Relaxed structures: Pnnm FeP2(101) on F-43m GaP(100)

1 cell of FeP2(101) on 2 of GaP(100), with [010] along [001]; the film is strained by −3.2% and −3.3% in the plane and +1.2% along its normal. The learned potential PET-MAD placed the film on the substrate, for up to three pairs of terminations. DFT then relaxed up to 6 Å on each side of the interface, with the rest of the substrate held and the rest of the film rigid, and the same atoms of each slab alone.

The interface (20 Fe, 14 Ga and 54 P atoms), relaxed in r2SCAN+rVV10:
88
Lattice="3.8427 3.8427 0 -3.8427 3.8427 0 0 0 56" pbc="T T F"
P -1.919 3.831 6.772
Ga -3.376 3.841 8.465
Ga -0.467 3.842 8.47
P 0.002 1.92 9.747
P 0 5.765 9.747
Ga 1.923 1.947 11.127
Ga 1.922 5.737 11.126
P -1.922 3.842 12.47
P 1.921 3.842 12.496
Ga 0 0 13.836
Ga 0 3.843 13.836
P 0 1.921 15.194
P 0 5.764 15.194
Ga -1.921 1.921 16.553
Ga 1.921 1.921 16.553
P -1.921 3.843 17.912
P 1.921 3.843 17.912
Ga 0 0 19.27
Ga 0 3.843 19.27
P 0.007 1.91 20.591
P -0.002 5.78 20.651
Ga -1.87 1.966 21.978
Ga -1.966 5.707 21.997
P 1.794 3.856 23.239
P -1.812 3.832 23.443
Ga -0.098 7.544 24.444
Ga 0.174 4.129 25.012
P 0.108 1.853 25.538
P -0.241 6.731 26.709
P -1.368 1.9 27.034
Fe 0.605 4.836 27.402
Fe 0.633 0.981 27.547
P 1.586 2.963 27.643
P -1.285 3.926 27.808
P 0.626 5.824 29.345
P -0.366 0.989 29.422
Fe -2.276 3.902 29.813
Fe 1.564 3.899 29.793
P -0.359 3.007 30.229
P -1.379 5.83 30.219
P -3.309 3.927 31.774
P 1.539 4.936 31.76
Fe -1.385 3.013 32.199
Fe 2.457 3.013 32.198
P 0.539 2.1 32.618
P -0.471 4.929 32.618
P -2.414 3.03 34.179
P 2.436 4.043 34.178
Fe -0.49 2.118 34.6
Fe -0.49 5.96 34.6
P 0.425 4.034 35.02
P -2.408 5.048 35.019
P -1.519 2.135 36.58
P -0.511 6.99 36.58
Fe 0.405 1.223 37.002
Fe 0.405 5.065 37.002
P 1.32 3.138 37.422
P -1.513 4.152 37.421
P -0.624 1.24 38.982
P 0.384 6.095 38.982
Fe -2.542 4.17 39.404
Fe 1.3 4.17 39.403
P 2.216 2.243 39.823
P -0.617 3.257 39.823
P 0.272 0.344 41.384
P 1.279 5.2 41.383
Fe -1.647 3.275 41.805
Fe 2.196 3.274 41.805
P 0.278 2.362 42.224
P -0.732 5.19 42.225
P -2.676 3.292 43.785
P 2.175 4.304 43.785
Fe -0.751 2.379 44.207
Fe -0.751 6.222 44.207
P 1.173 1.466 44.626
P 0.164 4.295 44.627
P -1.761 2.365 46.183
P 3.107 3.39 46.184
Fe 0.151 1.471 46.574
Fe 0.162 5.319 46.573
P 1.087 3.382 47.019
P -1.754 4.388 47.016
P -0.81 1.401 48.751
P 0.231 6.285 48.751
Fe 1.089 4.325 48.92
Fe -2.691 4.388 48.917
P 1.975 2.454 49.315
P -0.82 3.505 49.315

The strained slab of Pnnm FeP2(101) alone (20 Fe and 40 P atoms), relaxed in r2SCAN+rVV10:
60
Lattice="3.8427 3.8427 0 -3.8427 3.8427 0 0 0 35.84" pbc="T T F"
P -1.293 1.858 6.77
P -0.236 6.758 6.772
Fe 0.585 0.984 7.179
Fe 0.639 4.88 7.18
P 1.522 2.925 7.447
P -1.303 3.943 7.446
P -0.378 0.986 9.105
P 0.636 5.843 9.106
Fe -2.28 3.915 9.521
Fe 1.55 3.902 9.52
P -0.367 3 9.946
P -1.377 5.831 9.947
P -3.316 3.931 11.491
P 1.534 4.937 11.49
Fe -1.394 3.015 11.919
Fe 2.449 3.015 11.919
P 0.531 2.103 12.338
P -0.479 4.931 12.339
P -2.423 3.033 13.899
P 2.428 4.045 13.899
Fe -0.499 2.12 14.321
Fe -0.499 5.963 14.32
P 0.416 4.036 14.74
P -2.417 5.05 14.74
P -1.528 2.137 16.301
P -0.52 6.993 16.301
Fe 0.397 1.225 16.723
Fe 0.397 5.067 16.722
P 1.312 3.141 17.142
P -1.521 4.155 17.142
P -0.632 1.242 18.703
P 0.376 6.097 18.702
Fe -2.551 4.172 19.124
Fe 1.292 4.172 19.124
P 2.207 2.245 19.544
P -0.626 3.259 19.543
P 0.263 0.347 21.104
P 1.271 5.202 21.104
Fe -1.655 3.277 21.526
Fe 2.187 3.276 21.526
P 0.27 2.364 21.945
P -0.74 5.192 21.945
P -2.684 3.294 23.506
P 2.166 4.307 23.506
Fe -0.76 2.381 23.928
Fe -0.76 6.224 23.927
P 1.165 1.469 24.347
P 0.155 4.297 24.347
P -1.77 2.367 25.904
P 3.098 3.392 25.905
Fe 0.143 1.473 26.294
Fe 0.153 5.321 26.294
P 1.078 3.385 26.74
P -1.762 4.39 26.736
P -0.819 1.404 28.472
P 0.223 6.287 28.472
Fe 1.08 4.327 28.641
Fe -2.7 4.39 28.638
P 1.966 2.456 29.035
P -0.829 3.507 29.035

The interface (20 Fe, 14 Ga and 54 P atoms), relaxed in r2SCAN+rVV10:
88
Lattice="3.8427 3.8427 0 -3.8427 3.8427 0 0 0 53.76" pbc="T T F"
Ga 1.922 1.923 6.506
P -1.916 3.591 6.636
P 1.925 4.096 6.636
Ga -3.838 3.842 8.083
Ga 0.003 3.841 8.084
P 0.007 1.92 9.468
P -0.002 5.763 9.467
Ga -1.92 1.922 10.815
Ga -1.917 5.763 10.823
P -1.921 3.843 12.176
P 1.921 3.843 12.176
Ga 0 0 13.535
Ga 0 3.843 13.535
P 0 1.921 14.893
P 0 5.764 14.893
Ga -1.921 1.921 16.252
Ga 1.921 1.921 16.252
P -1.921 3.843 17.61
P 1.921 3.843 17.61
Ga -0.001 3.84 18.953
Ga 3.842 3.842 18.982
P -0.023 1.944 20.337
P 0 5.739 20.321
Ga -1.931 1.939 21.735
Ga -1.931 5.721 21.686
P -2.004 3.843 23.106
P 2.376 3.788 23.084
Ga 0.166 4.22 23.415
P -0.503 0.816 25.06
P 0.46 5.766 25.054
Fe -2.437 3.807 25.391
Fe 1.452 3.793 25.439
P -0.507 2.909 25.727
P -1.543 5.717 25.802
P -3.434 3.795 27.397
P 1.404 4.811 27.35
Fe -1.501 2.884 27.763
Fe 2.322 2.887 27.81
P 0.417 1.975 28.225
P -0.602 4.809 28.206
P -2.534 2.9 29.759
P 2.312 3.916 29.762
Fe -0.614 1.99 30.187
Fe -0.614 5.832 30.186
P 0.301 3.905 30.606
P -2.532 4.919 30.606
P -1.643 2.007 32.167
P -0.635 6.862 32.166
Fe 0.281 1.094 32.588
Fe 0.281 4.937 32.588
P 1.196 3.01 33.008
P -1.637 4.024 33.007
P -0.748 1.111 34.569
P 0.26 5.967 34.568
Fe -2.666 4.042 34.99
Fe 1.176 4.041 34.99
P 2.091 2.115 35.41
P -0.742 3.129 35.409
P 0.147 0.216 36.97
P 1.155 5.071 36.97
Fe -1.771 3.146 37.392
Fe 2.072 3.146 37.391
P 0.154 2.233 37.811
P -0.856 5.062 37.811
P -2.8 3.163 39.372
P 2.05 4.176 39.371
Fe -0.876 2.251 39.794
Fe -0.876 6.093 39.793
P 1.049 1.338 40.213
P 0.039 4.167 40.213
P -1.905 2.268 41.774
P 2.946 3.281 41.773
Fe 0.02 1.355 42.195
Fe 0.02 5.198 42.195
P 0.935 3.271 42.615
P -1.898 4.285 42.614
P -0.99 1.341 44.171
P 0.035 6.209 44.172
Fe -2.92 4.29 44.562
Fe 0.933 4.295 44.561
P 1.858 2.359 45.008
P -0.983 3.364 45.004
P -0.039 0.378 46.74
P 1.002 5.261 46.739
Fe 1.86 3.301 46.908
Fe -1.92 3.364 46.905
P -0.049 2.481 47.303
P -1.097 5.273 47.303
